Relaxed crystal structures

Nb4SiTe4 (P4/mcc), relaxed in r2SCAN+rVV10:
{"group": "P4/mcc", "cell": {"a": 10.504, "c": 4.84}, "sites": [["Si", "2a", 0, 0, 0.25], ["Nb", "8m", 0.084, 0.2034, 0], ["Te", "8m", 0.3476, 0.1441, 0]]}

CsNbTe3 (P63/mmc), relaxed in r2SCAN+rVV10:
{"group": "P6_3/mmc", "cell": {"a": 8.057, "c": 6.319}, "sites": [["Nb", "2a", 0, 0, 0], ["Cs", "2d", "1/3", "2/3", 0.75], ["Te", "6h", 0.1656, 0.3312, 0.25]]}

CsNbTe3 (C2221), no spin, relaxed in r2SCAN+rVV10:
{"group": "C222_1", "cell": {"a": 7.957, "b": 13.934, "c": 6.397}, "sites": [["Cs", "4b", 0, 0.1757, 0.25], ["Nb", "4a", 0.4509, 0, 0], ["Te", "4b", 0, 0.6617, 0.25], ["Te", "8c", 0.2478, 0.0788, 0.72]]}

CsNbTe3 (Pnna), relaxed in r2SCAN+rVV10:
{"group": "Pnna", "cell": {"a": 14.009, "b": 6.393, "c": 7.938}, "sites": [["Nb", "4c", 0.25, 0, 0.2013], ["Cs", "4d", 0.9262, 0.25, 0.25], ["Te", "4d", 0.4109, 0.25, 0.25], ["Te", "8e", 0.3287, 0.7201, 0.9976]]}

Ba2NbTe4 (P21/m), relaxed in r2SCAN+rVV10:
{"group": "P2_1/m", "cell": {"a": 7.814, "b": 7.55, "c": 9.578, "beta": 107.84}, "sites": [["Ba", "2e", 0.2248, 0.25, 0.5514], ["Ba", "2e", 0.2561, 0.25, 0.0687], ["Nb", "2e", 0.2368, 0.75, 0.3056], ["Te", "4f", 0.9891, 0.0053, 0.2385], ["Te", "2e", 0.3985, 0.75, 0.5915], ["Te", "2e", 0.4161, 0.75, 0.112]]}

CoNbTe2 (Pmna), relaxed in r2SCAN+rVV10:
{"group": "Pmna", "cell": {"a": 7.866, "b": 7.34, "c": 6.293}, "sites": [["Nb", "4e", 0.2908, 0, 0], ["Co", "4h", 0, 0.1155, 0.1462], ["Te", "4g", 0.25, 0.3195, 0.25], ["Te", "4h", 0, 0.221, 0.7538]]}

RbNbTe3 (Pnna), relaxed in r2SCAN+rVV10:
{"group": "Pnna", "cell": {"a": 13.719, "b": 6.363, "c": 7.765}, "sites": [["Nb", "4c", 0.25, 0, 0.1978], ["Rb", "4d", 0.9264, 0.25, 0.25], ["Te", "4d", 0.4143, 0.25, 0.25], ["Te", "8e", 0.3301, 0.7161, 0.9921]]}
